Relaxed point defects in MgSi23 (Pm-3n)

Each is one defect in a periodic cell, named by the atoms that it adds and removes. Nearby atoms may have rearranged, and its site needn't be the most stable one. Unless it was free, the lattice is the bulk crystal's, which may come from another functional.

One interstitial Si atom (Mg4Si93), relaxed in r2SCAN with the lattice free:
97
Lattice="-10.1851 -10.192 -0.0074 10.1784 -0.0007 -10.1924 10.1815 -10.1885 0.0024" pbc="T T T"
Si 5.092 -12.734 -10.192
Si 3.138 -11.38 -10.189
Si 7.046 -11.375 -10.195
Si 17.23 -9.004 -10.188
Si 15.284 -7.637 -10.178
Si 13.35 -8.996 -10.144
Si 10.175 -17.241 -9.01
Si 10.18 -13.323 -9.006
Si 10.191 -7.043 -8.98
Si 10.182 -3.133 -8.991
Si 8.318 -18.519 -8.334
Si 1.86 -12.054 -8.327
Si 8.319 -12.051 -8.333
Si 12.041 -12.046 -8.334
Si 1.852 -8.335 -8.339
Si 8.325 -8.317 -8.331
Si 12.046 -8.32 -8.312
Si 8.312 -1.867 -8.32
Si 5.096 -16.47 -8.236
Si 5.094 -14.087 -8.235
Si 5.086 -6.285 -8.241
Si 5.095 -3.901 -8.243
Si 10.184 -15.282 -7.658
Si 10.18 -5.095 -7.634
Si -1.198 -10.192 -7.056
Si 1.182 -10.191 -7.053
Si 8.991 -10.191 -7.066
Si 11.369 -10.19 -7.056
Si 6.96 -17.15 -6.967
Si 3.23 -13.416 -6.964
Si 6.96 -13.419 -6.966
Si 13.416 -13.402 -6.976
Si 3.214 -6.975 -6.983
Si 6.945 -6.951 -6.96
Si 13.419 -6.945 -6.955
Si 6.948 -3.235 -6.955
Si 1.955 -15.278 -6.291
Si 8.237 -15.286 -6.298
Si 1.968 -5.092 -6.325
Si 8.219 -5.094 -6.284
Si 3.901 -18.421 -5.103
Si 6.285 -18.422 -5.105
Mg 5.106 -15.271 -5.122
Si 3.9 -12.15 -5.094
Si 6.285 -12.146 -5.1
Si -2.547 -10.195 -5.099
Si 2.531 -10.196 -5.097
Si 7.639 -10.188 -5.107
Si 12.726 -10.182 -5.103
Si 3.888 -8.26 -5.132
Si 6.28 -8.239 -5.105
Mg 4.986 -5.133 -5.071
Si 3.901 -1.952 -5.1
Si 6.286 -1.963 -5.091
Si 2.004 -5.04 -3.962
Si 1.948 -15.289 -3.909
Si 8.228 -15.286 -3.922
Si 0.761 -7.333 -3.89
Si 8.218 -5.101 -3.905
Si 3.242 -6.987 -3.286
Si 3.228 -17.151 -3.235
Si -3.225 -13.428 -3.235
Si 3.229 -13.43 -3.233
Si 6.956 -13.423 -3.238
Si -3.227 -6.956 -3.248
Si 6.931 -6.962 -3.234
Si 3.253 -3.186 -3.203
Si -1.195 -10.204 -3.143
Si 1.186 -10.209 -3.139
Si 8.99 -10.191 -3.146
Si 11.373 -10.176 -3.149
Si -0.009 -15.289 -2.556
Si 0.002 -5.108 -2.602
Si 5.095 -16.477 -1.963
Si 5.099 -14.094 -1.961
Si 1.86 -18.513 -1.869
Si -1.868 -12.064 -1.866
Si 1.872 -12.079 -1.864
Si 8.325 -12.062 -1.869
Si -1.861 -8.323 -1.896
Si 8.315 -8.333 -1.863
Si 5.084 -6.283 -1.933
Si 5.105 -3.902 -1.941
Si 1.871 -1.837 -1.858
Si 1.866 -8.37 -1.846
Si -0.009 -17.244 -1.2
Si -0.001 -13.335 -1.194
Si -0.011 -7.05 -1.219
Si 0.027 -3.118 -1.184
Mg 0.021 -10.095 -0.063
Si 5.094 -12.738 -0.006
Si 3.139 -11.379 -0.005
Si 7.051 -11.389 0.001
Si -7.042 -8.997 -0.007
Si -3.122 -8.989 -0.008
Si -5.085 -7.641 -0.007
Mg -0.048 -0.104 -0.031
